Relaxed structures from a DFT study of Al at the Σ5 (001) twist grain boundary in fcc Ir

They can include metastable forms and reference structures, such as a clean host or a free molecule. Learned potentials proposed many of the starting structures, and made any amorphous part.

A periodic cell (1 Al and 139 Ir atoms), relaxed in r2SCAN with the first 20 atoms held:
140
Lattice="6.0794 6.0794 0 -6.0794 6.0794 0 -1.2228 -2.4329 27.4378" pbc="T T T"
Ir -0.001 0.001 0.864
Ir -0.001 6.08 0.864
Ir -1.23 2.445 1.172
Ir 1.23 3.635 1.172
Ir -2.444 4.85 1.172
Ir 3.635 4.849 1.172
Ir -3.634 7.31 1.171
Ir 2.445 7.31 1.171
Ir -1.23 8.524 1.172
Ir 1.23 9.714 1.172
Ir -1.815 -0.624 26.271
Ir -0.621 1.839 26.271
Ir -3.026 3.052 26.274
Ir 3.053 3.052 26.274
Ir -5.492 4.243 26.271
Ir 0.587 4.243 26.271
Ir -1.815 5.455 26.271
Ir -0.621 7.919 26.271
Ir -4.259 6.686 26.572
Ir 1.82 6.686 26.572
Ir 0.606 1.811 3
Ir -3.039 3.04 3.039
Ir 3.04 3.04 3.04
Ir -0.604 4.269 3.002
Ir -4.267 5.473 3.002
Ir 1.814 5.473 3.002
Ir -1.811 6.686 3.001
Ir 4.27 6.686 3.002
Ir 0.606 7.889 3.001
Ir -0.604 10.347 3.001
Ir 0.002 0.001 4.939
Ir -1.203 2.434 4.939
Ir 1.206 3.645 4.94
Ir -2.432 4.875 4.939
Ir 3.646 4.875 4.939
Ir 0.002 6.08 4.938
Ir -3.642 7.284 4.939
Ir 2.436 7.285 4.939
Ir -1.203 8.515 4.94
Ir 1.207 9.726 4.939
Ir 0.624 1.821 6.861
Ir -3.038 3.04 6.86
Ir 3.042 3.04 6.861
Ir -0.62 4.257 6.862
Ir -4.255 5.458 6.861
Ir 1.822 5.458 6.862
Ir -1.818 6.701 6.861
Ir 4.259 6.701 6.86
Ir 0.624 7.903 6.861
Ir -0.62 10.338 6.862
Ir 0.002 0 8.779
Ir -1.205 2.428 8.788
Ir 1.205 3.644 8.782
Ir -2.426 4.872 8.789
Ir 3.646 4.877 8.782
Ir 0.002 6.08 8.78
Ir -3.642 7.282 8.782
Ir 2.43 7.286 8.788
Ir -1.2 8.515 8.782
Ir 1.209 9.731 8.788
Ir -1.812 0.61 10.716
Ir 0.609 1.81 10.725
Ir -3.037 3.039 10.685
Ir 3.042 3.039 10.68
Ir -0.607 4.267 10.718
Ir -4.264 5.47 10.716
Ir 1.812 5.473 10.724
Ir -1.807 6.686 10.724
Ir 0.612 7.893 10.719
Ir -0.604 10.35 10.725
Ir 3.639 4.837 12.55
Ir -1.236 8.522 12.55
Ir -1.227 2.44 12.554
Ir -4.844 3.641 12.554
Ir 1.244 3.638 12.55
Ir -2.44 4.848 12.555
Ir -3.633 7.321 12.551
Ir 2.447 7.309 12.557
Ir 0.005 -0.002 12.855
Ir 0.005 6.078 12.857
Ir -3.047 3.04 14.597
Al 3.034 3.041 14.588
Ir -0.591 1.822 14.896
Ir -5.505 4.257 14.894
Ir 0.578 4.265 14.88
Ir -1.826 5.497 14.893
Ir 4.26 5.496 14.879
Ir -4.272 6.665 14.879
Ir 1.812 6.664 14.891
Ir -0.595 7.893 14.883
Ir -2.432 1.221 16.724
Ir 1.234 2.429 16.713
Ir -1.23 3.654 16.72
Ir 2.421 4.843 16.715
Ir -3.663 4.857 16.724
Ir -2.437 7.313 16.717
Ir 1.22 8.504 16.723
Ir -1.246 9.729 16.71
Ir -0.006 0.001 16.758
Ir -0.005 6.081 16.759
Ir -1.844 -0.606 18.656
Ir -0.619 1.827 18.663
Ir -3.047 3.039 18.66
Ir 3.033 3.039 18.651
Ir 0.601 4.242 18.657
Ir -5.471 4.251 18.662
Ir -1.835 5.466 18.662
Ir -4.248 6.686 18.663
Ir 1.822 6.692 18.669
Ir -0.613 7.915 18.657
Ir -0.004 -0.008 20.588
Ir -2.428 1.226 20.58
Ir -4.874 2.419 20.581
Ir 1.203 2.424 20.578
Ir -1.224 3.659 20.573
Ir -3.656 4.862 20.579
Ir 2.427 4.864 20.578
Ir -0.004 6.071 20.588
Ir -2.432 7.304 20.578
Ir -1.222 9.733 20.57
Ir -1.825 -0.598 22.503
Ir -0.615 1.816 22.503
Ir -3.055 3.043 22.499
Ir 3.024 3.042 22.495
Ir -5.465 4.25 22.503
Ir 0.614 4.253 22.502
Ir -1.829 5.483 22.503
Ir -4.261 6.688 22.508
Ir 1.822 6.687 22.507
Ir -0.615 7.892 22.503
Ir 0.008 0.001 24.447
Ir -2.449 1.215 24.443
Ir -4.865 2.421 24.441
Ir 1.214 2.424 24.439
Ir -1.221 3.646 24.4
Ir -3.652 4.873 24.44
Ir 2.429 4.873 24.438
Ir 0.008 6.08 24.448
Ir -2.451 7.295 24.442
Ir -1.222 9.724 24.399

A periodic cell (1 Al and 139 Ir atoms), relaxed in r2SCAN with the first 20 atoms held:
140
Lattice="6.0794 6.0794 0 -6.0794 6.0794 0 -1.2228 -2.4329 27.4378" pbc="T T T"
Ir -0.001 0.001 0.864
Ir -0.001 6.08 0.864
Ir -1.23 2.445 1.172
Ir 1.23 3.635 1.172
Ir -2.444 4.85 1.172
Ir 3.635 4.849 1.172
Ir -3.634 7.31 1.171
Ir 2.445 7.31 1.171
Ir -1.23 8.524 1.172
Ir 1.23 9.714 1.172
Ir -1.815 -0.624 26.271
Ir -0.621 1.839 26.271
Ir -3.026 3.052 26.274
Ir 3.053 3.052 26.274
Ir -5.492 4.243 26.271
Ir 0.587 4.243 26.271
Ir -1.815 5.455 26.271
Ir -0.621 7.919 26.271
Ir -4.259 6.686 26.572
Ir 1.82 6.686 26.572
Ir 0.606 1.811 3.001
Ir -3.039 3.04 3.041
Ir 3.04 3.04 3.039
Ir -0.605 4.265 3.004
Ir -4.263 5.472 3.004
Ir 1.813 5.474 3.002
Ir -1.81 6.686 3.002
Ir 4.266 6.687 3.004
Ir 0.607 7.894 3.004
Ir -0.604 10.348 3.002
Ir 0.001 0.001 4.94
Ir -1.205 2.427 4.946
Ir 1.206 3.643 4.944
Ir -2.427 4.874 4.945
Ir 3.645 4.875 4.944
Ir 0.001 6.08 4.939
Ir -3.641 7.285 4.944
Ir 2.429 7.286 4.945
Ir -1.204 8.517 4.944
Ir 1.207 9.733 4.946
Ir 0.628 1.822 6.867
Ir -3.038 3.04 6.866
Ir 3.041 3.04 6.872
Ir -0.628 4.264 6.857
Ir -4.262 5.451 6.857
Ir 1.823 5.455 6.867
Ir -1.819 6.705 6.867
Ir 4.266 6.708 6.856
Ir 0.631 7.896 6.856
Ir -0.624 10.337 6.868
Ir 0.002 0 8.784
Ir -1.201 2.425 8.782
Ir 1.212 3.641 8.794
Ir -2.424 4.875 8.782
Ir 3.642 4.868 8.794
Ir 0.002 6.08 8.784
Ir -3.639 7.29 8.794
Ir 2.428 7.283 8.782
Ir -1.208 8.517 8.794
Ir 1.206 9.733 8.782
Al 3.043 3.039 10.627
Ir -1.83 0.594 10.723
Ir 0.614 1.809 10.731
Ir -3.036 3.039 10.677
Ir -0.591 4.249 10.723
Ir -4.245 5.485 10.723
Ir 1.811 5.467 10.73
Ir -1.807 6.693 10.731
Ir 0.596 7.911 10.724
Ir -0.61 10.351 10.731
Ir 1.251 3.632 12.542
Ir 3.633 4.83 12.54
Ir -3.625 7.328 12.543
Ir -1.242 8.527 12.543
Ir -1.233 2.433 12.553
Ir -4.838 3.648 12.552
Ir -2.433 4.84 12.553
Ir 2.439 7.318 12.555
Ir 0.005 -0.002 12.843
Ir 0.005 6.077 12.844
Ir -3.045 3.039 14.601
Ir 3.034 3.04 14.577
Ir -0.604 1.808 14.888
Ir -5.491 4.27 14.886
Ir 0.591 4.274 14.882
Ir -1.812 5.485 14.883
Ir 4.269 5.484 14.878
Ir -4.281 6.676 14.876
Ir 1.8 6.674 14.883
Ir -0.605 7.884 14.885
Ir -2.439 1.224 16.716
Ir 1.226 2.431 16.714
Ir -1.234 3.647 16.711
Ir -3.655 4.853 16.715
Ir 2.426 4.853 16.717
Ir -2.44 7.304 16.717
Ir 1.224 8.51 16.715
Ir -1.235 9.726 16.711
Ir -0.004 0.001 16.752
Ir -0.005 6.08 16.753
Ir -3.046 3.039 18.648
Ir 3.033 3.039 18.648
Ir -1.84 -0.605 18.653
Ir -0.61 1.832 18.653
Ir -5.479 4.245 18.654
Ir 0.601 4.244 18.653
Ir -1.84 5.474 18.654
Ir -4.25 6.683 18.66
Ir 1.828 6.684 18.661
Ir -0.611 7.913 18.653
Ir -0.004 -0.008 20.585
Ir -2.43 1.225 20.577
Ir -4.875 2.422 20.577
Ir 1.205 2.422 20.578
Ir -1.222 3.655 20.57
Ir -3.653 4.863 20.577
Ir 2.427 4.863 20.577
Ir -0.004 6.071 20.585
Ir -2.431 7.304 20.577
Ir -1.222 9.735 20.571
Ir -1.827 -0.598 22.501
Ir -0.616 1.814 22.501
Ir -3.055 3.042 22.495
Ir 3.024 3.043 22.495
Ir -5.464 4.252 22.501
Ir 0.615 4.251 22.501
Ir -1.827 5.481 22.501
Ir -4.259 6.688 22.506
Ir 1.82 6.687 22.505
Ir -0.615 7.893 22.501
Ir 0.007 0.001 24.444
Ir -2.449 1.215 24.442
Ir -4.865 2.423 24.439
Ir 1.214 2.423 24.44
Ir -1.221 3.645 24.399
Ir -3.651 4.872 24.438
Ir 2.428 4.874 24.438
Ir 0.008 6.08 24.444
Ir -2.449 7.294 24.442
Ir -1.221 9.725 24.398

A periodic cell (1 Al and 139 Ir atoms), relaxed in r2SCAN with the first 20 atoms held:
140
Lattice="6.0794 6.0794 0 -6.0794 6.0794 0 -1.2228 -2.4329 27.4378" pbc="T T T"
Ir -0.001 0.001 0.864
Ir -0.001 6.08 0.864
Ir -1.23 2.445 1.172
Ir 1.23 3.635 1.172
Ir -2.444 4.85 1.172
Ir 3.635 4.849 1.172
Ir -3.634 7.31 1.171
Ir 2.445 7.31 1.171
Ir -1.23 8.524 1.172
Ir 1.23 9.714 1.172
Ir -1.815 -0.624 26.271
Ir -0.621 1.839 26.271
Ir -3.026 3.052 26.274
Ir 3.053 3.052 26.274
Ir -5.492 4.243 26.271
Ir 0.587 4.243 26.271
Ir -1.815 5.455 26.271
Ir -0.621 7.919 26.271
Ir -4.259 6.686 26.572
Ir 1.82 6.686 26.572
Ir 0.605 1.809 3.002
Ir -3.039 3.04 3.042
Ir 3.038 3.041 3.043
Ir -0.605 4.27 2.998
Ir -4.265 5.473 3.006
Ir 1.811 5.476 3.004
Ir -1.811 6.689 3.005
Ir 4.266 6.687 3.004
Ir 0.606 7.894 3.002
Ir -0.605 10.35 2.996
Ir -0.001 0 4.945
Ir -1.203 2.434 4.941
Ir 1.203 3.648 4.942
Ir -2.435 4.878 4.941
Ir 3.642 4.876 4.941
Ir -0.002 6.085 4.944
Ir -3.646 7.287 4.942
Ir 2.434 7.286 4.942
Ir -1.204 8.518 4.943
Ir 1.206 9.727 4.944
Ir 0.621 1.824 6.866
Ir -3.031 3.042 6.871
Ir 3.037 3.043 6.868
Ir -0.624 4.261 6.86
Ir -4.259 5.461 6.868
Ir 1.811 5.463 6.869
Ir -1.821 6.705 6.867
Ir 4.256 6.695 6.867
Ir 0.622 7.913 6.867
Ir -0.625 10.339 6.864
Ir 0.003 0.007 8.788
Ir -1.22 2.445 8.773
Ir 1.201 3.642 8.792
Ir -2.438 4.887 8.79
Ir 3.65 4.884 8.784
Ir 0.006 6.077 8.782
Ir -3.649 7.287 8.797
Ir 2.433 7.283 8.781
Ir -1.212 8.512 8.795
Ir 1.198 9.721 8.787
Ir -1.805 0.604 10.725
Ir 0.612 1.808 10.743
Ir -3.028 3.043 10.676
Ir 3.032 3.039 10.683
Ir -0.615 4.273 10.731
Ir -4.265 5.486 10.73
Ir 1.799 5.476 10.72
Ir -1.818 6.696 10.739
Ir 0.599 7.9 10.728
Ir -0.609 10.358 10.729
Ir -1.219 2.436 12.548
Ir -4.831 3.649 12.546
Ir 2.449 7.318 12.548
Ir 1.232 3.663 12.553
Ir -2.457 4.831 12.574
Ir 3.612 4.843 12.559
Al -3.614 7.341 12.573
Ir -1.218 8.554 12.563
Ir 0.006 0.014 12.816
Ir -0.024 6.105 12.839
Ir -3.045 3.032 14.602
Ir 3.021 3.008 14.562
Ir -0.588 1.805 14.883
Ir -5.496 4.268 14.877
Ir 0.598 4.269 14.894
Ir -1.807 5.485 14.89
Ir 4.272 5.482 14.884
Ir -4.263 6.661 14.854
Ir 1.8 6.669 14.878
Ir -0.61 7.877 14.891
Ir -2.433 1.224 16.709
Ir 1.237 2.424 16.701
Ir -1.223 3.641 16.714
Ir -3.652 4.844 16.712
Ir 2.43 4.854 16.721
Ir -2.44 7.303 16.713
Ir 1.225 8.505 16.711
Ir -1.23 9.723 16.71
Ir -0.006 -0.007 16.753
Ir -0.002 6.074 16.76
Ir -3.045 3.038 18.645
Ir 3.037 3.035 18.647
Ir -1.834 -0.606 18.651
Ir -0.608 1.829 18.653
Ir -5.476 4.241 18.651
Ir 0.605 4.241 18.653
Ir -1.84 5.47 18.653
Ir -4.249 6.682 18.656
Ir 1.835 6.682 18.658
Ir -0.607 7.909 18.654
Ir 0 -0.01 20.584
Ir -2.426 1.223 20.577
Ir -4.871 2.419 20.577
Ir 1.207 2.421 20.576
Ir -1.22 3.652 20.57
Ir -3.651 4.861 20.576
Ir 2.432 4.862 20.576
Ir -0.001 6.067 20.582
Ir -2.429 7.301 20.576
Ir -1.219 9.731 20.57
Ir -1.823 -0.6 22.502
Ir -0.613 1.813 22.501
Ir -3.054 3.041 22.494
Ir 3.027 3.041 22.493
Ir 0.617 4.249 22.501
Ir -5.463 4.25 22.502
Ir -1.825 5.48 22.5
Ir -4.257 6.686 22.505
Ir 1.823 6.686 22.505
Ir -0.613 7.891 22.499
Ir 0.009 0.001 24.444
Ir -2.449 1.215 24.441
Ir -4.864 2.421 24.439
Ir 1.216 2.421 24.439
Ir -1.22 3.645 24.398
Ir -3.65 4.871 24.438
Ir 2.429 4.872 24.437
Ir 0.009 6.08 24.443
Ir -2.448 7.294 24.44
Ir -1.221 9.724 24.399

A periodic cell (1 Al and 139 Ir atoms), relaxed in r2SCAN with the first 20 atoms held:
140
Lattice="6.0794 6.0794 0 -6.0794 6.0794 0 -1.2228 -2.4329 27.4378" pbc="T T T"
Ir -0.001 0.001 0.864
Ir -0.001 6.08 0.864
Ir -1.23 2.445 1.172
Ir 1.23 3.635 1.172
Ir -2.444 4.85 1.172
Ir 3.635 4.849 1.172
Ir -3.634 7.31 1.171
Ir 2.445 7.31 1.171
Ir -1.23 8.524 1.172
Ir 1.23 9.714 1.172
Ir -1.815 -0.624 26.271
Ir -0.621 1.839 26.271
Ir -3.026 3.052 26.274
Ir 3.053 3.052 26.274
Ir -5.492 4.243 26.271
Ir 0.587 4.243 26.271
Ir -1.815 5.455 26.271
Ir -0.621 7.919 26.271
Ir -4.259 6.686 26.572
Ir 1.82 6.686 26.572
Ir 0.609 1.811 3.004
Ir -3.038 3.039 3.042
Ir 3.042 3.042 3.043
Ir -0.604 4.266 3.005
Ir -4.262 5.473 3.005
Ir 1.812 5.474 3.004
Ir -1.808 6.686 2.998
Ir 4.27 6.686 2.998
Ir 0.607 7.892 3.003
Ir -0.602 10.349 3.002
Ir 0.006 0.003 4.943
Ir -1.2 2.436 4.941
Ir 1.209 3.647 4.942
Ir -2.431 4.874 4.944
Ir 3.65 4.878 4.942
Ir 0.002 6.082 4.945
Ir -3.64 7.285 4.942
Ir 2.437 7.284 4.94
Ir -1.201 8.519 4.943
Ir 1.208 9.727 4.942
Ir 0.628 1.824 6.867
Ir -3.035 3.032 6.871
Ir 3.044 3.044 6.868
Ir -0.618 4.26 6.868
Ir -4.244 5.459 6.868
Ir 1.825 5.46 6.867
Ir -1.818 6.704 6.862
Ir 4.263 6.704 6.86
Ir 0.617 7.904 6.867
Ir -0.615 10.349 6.87
Ir 0.001 -0.004 8.782
Ir -1.191 2.439 8.79
Ir 1.21 3.65 8.797
Ir -2.436 4.883 8.786
Ir 3.645 4.88 8.791
Ir 0.009 6.077 8.789
Ir -3.644 7.293 8.796
Ir 2.446 7.3 8.774
Ir -1.192 8.509 8.784
Ir 1.207 9.728 8.782
Ir -1.804 0.617 10.731
Ir 0.62 1.82 10.741
Ir -3.032 3.029 10.677
Ir 3.042 3.05 10.682
Ir -0.59 4.267 10.732
Ir -4.256 5.482 10.725
Ir 1.811 5.47 10.743
Ir -1.8 6.69 10.728
Ir 0.606 7.886 10.726
Ir -0.6 10.361 10.72
Ir -4.837 3.639 12.546
Ir -2.43 4.832 12.545
Ir 2.441 7.302 12.549
Ir -1.242 2.459 12.574
Al 1.264 3.619 12.574
Ir 3.664 4.849 12.551
Ir -3.6 7.301 12.564
Ir -1.231 8.547 12.559
Ir 0.032 0.027 12.838
Ir 0.021 6.076 12.818
Ir -3.053 3.038 14.602
Ir 2.998 3.056 14.56
Ir -0.604 1.801 14.895
Ir -5.498 4.271 14.882
Ir 0.575 4.255 14.859
Ir -1.816 5.493 14.874
Ir 4.266 5.475 14.893
Ir -4.289 6.681 14.884
Ir 1.797 6.659 14.877
Ir -0.609 7.882 14.888
Ir -2.447 1.215 16.718
Ir 1.223 2.431 16.711
Ir -1.245 3.643 16.706
Ir 2.418 4.84 16.704
Ir -3.66 4.853 16.715
Ir -2.444 7.3 16.716
Ir 1.223 8.505 16.707
Ir -1.233 9.722 16.715
Ir -0.01 -0.002 16.76
Ir -0.013 6.083 16.753
Ir -3.047 3.037 18.644
Ir 3.029 3.035 18.647
Ir 0.599 4.243 18.648
Ir -1.846 -0.609 18.652
Ir -0.616 1.833 18.652
Ir -5.481 4.239 18.652
Ir -1.844 5.471 18.651
Ir -4.254 6.679 18.662
Ir 1.824 6.681 18.66
Ir -0.613 7.906 18.651
Ir -0.008 -0.011 20.583
Ir -2.433 1.223 20.577
Ir -4.877 2.419 20.577
Ir 1.201 2.421 20.576
Ir -1.225 3.654 20.568
Ir -3.656 4.86 20.576
Ir 2.425 4.861 20.576
Ir -0.007 6.068 20.585
Ir -2.433 7.301 20.578
Ir -1.223 9.729 20.568
Ir -1.829 -0.6 22.501
Ir -0.617 1.812 22.501
Ir -3.057 3.041 22.494
Ir 3.022 3.04 22.493
Ir -5.467 4.249 22.5
Ir 0.613 4.25 22.5
Ir -1.828 5.48 22.502
Ir -4.262 6.685 22.503
Ir 1.819 6.686 22.505
Ir -0.617 7.89 22.502
Ir 0.006 0 24.443
Ir -2.45 1.214 24.441
Ir -4.866 2.422 24.439
Ir 1.214 2.421 24.438
Ir -1.222 3.644 24.398
Ir -3.652 4.872 24.437
Ir 2.427 4.871 24.437
Ir 0.007 6.079 24.444
Ir -2.45 7.294 24.442
Ir -1.222 9.724 24.398

A slab (1 Al and 140 Ir atoms), relaxed in r2SCAN with the first 20 atoms held:
141
Lattice="6.0794 6.0794 0 -6.0794 6.0794 0 0 0 38.07" pbc="T T F"
Ir -0.622 1.843 17.868
Ir -3.026 3.053 17.868
Ir 3.053 3.053 17.868
Ir 0.588 4.247 17.868
Ir -1.816 5.457 17.868
Ir 4.263 5.458 17.868
Ir -0.622 7.922 17.868
Ir 0.588 10.327 17.868
Ir -4.258 6.689 18.172
Ir 1.821 6.69 18.172
Ir -1.219 3.65 19.899
Ir -1.219 9.73 19.899
Ir 0.013 1.208 20.204
Ir 2.418 2.418 20.204
Ir -4.856 4.882 20.204
Ir 1.223 4.883 20.204
Ir -2.451 6.092 20.204
Ir 3.628 6.093 20.204
Ir 0.013 7.287 20.204
Ir 2.418 8.497 20.204
Ir -0.609 1.827 6.495
Ir -3.041 3.043 6.495
Ir 3.038 3.043 6.495
Ir 0.607 4.257 6.495
Ir -1.825 5.473 6.495
Ir 4.254 5.473 6.495
Ir -4.257 6.69 6.493
Ir 1.822 6.69 6.493
Ir -0.609 7.906 6.495
Ir 0.607 10.336 6.495
Ir -0.001 0.004 8.31
Ir 1.216 2.434 8.31
Ir -1.217 3.65 8.308
Ir -3.651 4.866 8.31
Ir 2.428 4.866 8.31
Ir -0.001 6.084 8.31
Ir -2.434 7.296 8.31
Ir 3.646 7.296 8.31
Ir 1.216 8.513 8.31
Ir -1.217 9.729 8.308
Ir -0.61 1.826 10.249
Ir -3.041 3.042 10.249
Ir 3.038 3.042 10.249
Ir 0.606 4.259 10.249
Ir -1.826 5.474 10.249
Ir 4.254 5.474 10.249
Ir -0.61 7.905 10.249
Ir 0.606 10.338 10.249
Ir -4.257 6.69 10.255
Ir 1.822 6.69 10.255
Ir 1.207 2.433 12.179
Ir -1.218 3.65 12.172
Ir -3.643 4.867 12.179
Ir 2.436 4.867 12.179
Ir -0.001 6.075 12.179
Ir -2.435 7.305 12.179
Ir 3.644 7.305 12.179
Ir 1.207 8.513 12.179
Ir -1.218 9.73 12.172
Ir -0.001 12.154 12.179
Ir -0.613 1.816 14.096
Ir 3.026 3.045 14.096
Ir 0.616 4.255 14.095
Ir -1.824 5.484 14.096
Ir 4.255 5.484 14.096
Ir -4.258 6.69 14.1
Ir 1.821 6.69 14.1
Ir -0.612 7.896 14.096
Ir 3.026 9.125 14.095
Ir 0.617 10.334 14.095
Ir 1.214 2.424 16.035
Ir -1.219 3.65 15.995
Ir -3.652 4.876 16.036
Ir 2.428 4.876 16.035
Ir -6.071 6.083 16.036
Ir 0.008 6.083 16.036
Ir -2.446 7.297 16.036
Ir 3.634 7.297 16.036
Ir 1.214 8.503 16.035
Ir -1.219 9.73 15.995
Ir -1.826 1.839 22.035
Ir 0.595 3.042 22.037
Ir -3.033 4.258 22.037
Ir 3.046 4.258 22.038
Ir -0.613 5.461 22.035
Ir -1.825 7.918 22.035
Ir 0.594 9.123 22.035
Ir -0.613 11.542 22.036
Ir -4.257 6.691 22.077
Ir 1.819 6.69 22.076
Ir -0.014 1.216 23.977
Ir 2.428 2.445 23.976
Ir -1.22 3.649 23.97
Ir 1.215 4.856 23.976
Ir -2.422 6.085 23.975
Ir 3.654 6.085 23.976
Ir -0.014 7.295 23.977
Ir 2.424 8.524 23.974
Ir -1.218 9.731 23.972
Ir 1.216 10.938 23.974
Ir 0.606 3.034 25.89
Ir -3.041 4.266 25.887
Ir 3.038 4.266 25.892
Ir -0.601 5.47 25.893
Ir 5.474 5.474 25.891
Ir -4.256 6.693 25.901
Ir 1.82 6.689 25.9
Ir -1.834 7.909 25.892
Ir 4.243 7.904 25.892
Ir 0.601 9.118 25.893
Ir -0.003 1.219 27.82
Ir 2.431 2.439 27.83
Ir -1.216 3.655 27.808
Ir 1.216 4.865 27.829
Ir -2.439 6.084 27.813
Ir 3.645 6.079 27.83
Ir -0.003 7.298 27.819
Ir 2.435 8.512 27.813
Ir -1.222 9.731 27.823
Ir 1.209 10.941 27.813
Ir -1.818 1.838 29.744
Ir -3.042 4.257 29.748
Ir -0.623 5.481 29.745
Ir -4.265 6.679 29.746
Ir 0.615 9.117 29.744
Ir 0.608 3.046 29.768
Ir 3.038 4.256 29.784
Ir 5.463 5.473 29.768
Ir 1.822 6.687 29.771
Ir -1.826 7.91 29.769
Ir -0.002 1.218 31.575
Ir -1.234 3.648 31.572
Ir -4.851 4.87 31.57
Ir 1.172 4.88 31.616
Ir -2.433 6.069 31.571
Ir 3.659 6.124 31.616
Ir -0.002 7.298 31.576
Ir -3.666 8.474 31.616
Ir 2.427 8.528 31.571
Ir -1.176 9.716 31.618
Al 3.038 4.259 33.127

A slab (1 Al and 139 Ir atoms), relaxed in r2SCAN with the first 20 atoms held:
140
Lattice="6.0794 6.0794 0 -6.0794 6.0794 0 0 0 38.07" pbc="T T F"
Ir -0.622 1.843 17.868
Ir -3.026 3.053 17.868
Ir 3.053 3.053 17.868
Ir 0.588 4.247 17.868
Ir -1.816 5.457 17.868
Ir 4.263 5.458 17.868
Ir -0.622 7.922 17.868
Ir 0.588 10.327 17.868
Ir -4.258 6.689 18.172
Ir 1.821 6.69 18.172
Ir -1.219 3.65 19.899
Ir -1.219 9.73 19.899
Ir 0.013 1.208 20.204
Ir 2.418 2.418 20.204
Ir -4.856 4.882 20.204
Ir 1.223 4.883 20.204
Ir -2.451 6.092 20.204
Ir 3.628 6.093 20.204
Ir 0.013 7.287 20.204
Ir 2.418 8.497 20.204
Al -4.26 6.69 6.38
Ir -0.612 1.827 6.491
Ir 3.036 3.05 6.49
Ir -3.053 3.052 6.503
Ir 0.615 4.248 6.503
Ir -1.827 5.473 6.491
Ir 4.261 5.485 6.503
Ir 1.82 6.69 6.511
Ir -0.62 7.895 6.503
Ir 0.606 10.329 6.49
Ir 0.01 0.011 8.313
Ir 1.221 2.421 8.316
Ir -1.219 3.65 8.313
Ir -3.659 4.879 8.316
Ir 2.437 4.86 8.318
Ir -0.011 6.075 8.315
Ir -2.449 7.289 8.313
Ir 3.652 7.305 8.315
Ir 1.204 8.52 8.318
Ir -1.219 9.73 8.311
Ir 1.82 6.69 10.245
Ir -0.609 1.825 10.252
Ir 3.036 3.039 10.25
Ir 0.599 4.266 10.254
Ir -1.829 5.475 10.252
Ir 4.245 5.469 10.255
Ir -4.259 6.69 10.253
Ir -0.604 7.91 10.255
Ir 3.041 9.114 10.254
Ir 0.605 10.341 10.25
Ir 1.207 2.435 12.177
Ir -1.219 3.65 12.178
Ir -3.646 4.865 12.177
Ir 2.444 4.872 12.174
Ir 0.004 6.064 12.175
Ir 6.075 6.077 12.176
Ir -2.434 7.302 12.176
Ir 3.637 7.315 12.175
Ir 1.197 8.508 12.174
Ir -1.219 9.73 12.177
Ir -0.614 1.817 14.095
Ir 3.027 3.045 14.096
Ir 0.618 4.255 14.098
Ir -1.824 5.483 14.095
Ir 4.255 5.485 14.097
Ir -4.259 6.69 14.102
Ir 1.82 6.69 14.102
Ir -0.614 7.895 14.097
Ir 3.023 9.125 14.097
Ir 0.614 10.334 14.096
Ir 1.214 2.424 16.035
Ir -1.219 3.65 15.998
Ir -3.652 4.876 16.035
Ir 2.427 4.878 16.036
Ir -6.073 6.083 16.035
Ir 0.009 6.082 16.036
Ir -2.445 7.296 16.036
Ir 3.632 7.297 16.035
Ir 1.214 8.502 16.036
Ir -1.219 9.73 15.999
Ir -1.825 1.838 22.036
Ir 0.595 3.042 22.036
Ir -3.033 4.258 22.036
Ir 3.046 4.258 22.036
Ir -0.613 5.462 22.036
Ir -1.826 7.918 22.036
Ir 0.595 9.122 22.036
Ir -0.613 11.542 22.036
Ir -4.259 6.69 22.077
Ir 1.821 6.69 22.077
Ir -0.014 1.216 23.976
Ir 2.426 2.444 23.976
Ir -1.219 3.65 23.971
Ir 1.215 4.856 23.976
Ir -2.425 6.085 23.976
Ir 3.655 6.085 23.976
Ir -0.014 7.295 23.976
Ir 2.426 8.524 23.976
Ir -1.219 9.73 23.971
Ir 1.215 10.936 23.976
Ir 0.604 3.035 25.891
Ir -3.042 4.265 25.891
Ir 3.038 4.265 25.891
Ir -0.604 5.473 25.892
Ir -4.259 6.69 25.899
Ir 1.82 6.69 25.899
Ir -1.834 7.907 25.892
Ir 4.245 7.907 25.892
Ir 0.604 9.115 25.891
Ir -0.604 11.552 25.892
Ir -0.004 1.219 27.821
Ir 2.429 2.435 27.821
Ir -1.219 3.65 27.815
Ir 1.212 4.866 27.821
Ir -2.435 6.082 27.821
Ir 3.645 6.082 27.821
Ir -0.004 7.298 27.821
Ir 2.429 8.514 27.821
Ir -1.219 9.73 27.815
Ir 1.212 10.945 27.821
Ir -1.825 1.827 29.76
Ir 0.604 3.044 29.76
Ir -3.043 4.256 29.76
Ir 3.037 4.256 29.76
Ir -0.614 5.474 29.76
Ir 5.466 5.474 29.76
Ir -4.259 6.69 29.762
Ir 1.82 6.69 29.762
Ir -1.825 7.906 29.76
Ir 0.604 9.124 29.76
Ir -0.003 1.218 31.576
Ir 2.428 2.434 31.576
Ir -1.219 3.65 31.578
Ir -4.866 4.866 31.576
Ir 1.213 4.866 31.576
Ir -2.436 6.082 31.576
Ir 3.643 6.082 31.576
Ir -0.003 7.297 31.576
Ir 2.428 8.514 31.576
Ir -1.219 9.73 31.578
